Relaxed structures from a DFT study of the gas-phase protolysis Rh(CH2CHCH2)3 + HI → Rh(CH2CHCH2)2I + CH3CHCH2

They can include metastable forms and fragments. Learned potentials proposed many of the starting structures.

The products' complex (9 C, 16 H, 1 I and 1 Rh atoms, singlet), relaxed in ωB97X-D3(BJ):
27
pbc="F F F"
Rh -0.455 0.135 0.056
C 0.394 0.983 1.85
H 1.034 0.212 2.286
H 0.848 1.979 1.836
C -1.021 0.911 1.979
H -1.587 1.844 1.91
C -1.726 -0.297 1.814
H -2.806 -0.243 1.664
H -1.363 -1.239 2.224
C 1.666 -1.848 -1.555
H 2.365 -2.697 -1.457
H 2.124 -1.124 -2.242
C 1.428 -1.278 -0.181
H 2.22 -0.639 0.227
C 0.518 -1.818 0.699
H 0.657 -1.699 1.774
H -0.142 -2.628 0.378
C -1.494 1.834 -0.764
H -1.988 2.536 -0.087
H -2.129 1.434 -1.557
C -0.099 1.984 -0.982
H 0.469 2.706 -0.387
C 0.594 1.002 -1.707
H 0.11 0.468 -2.528
H 1.685 1.052 -1.73
I -2.033 -1.351 -1.521
H 0.731 -2.219 -1.996
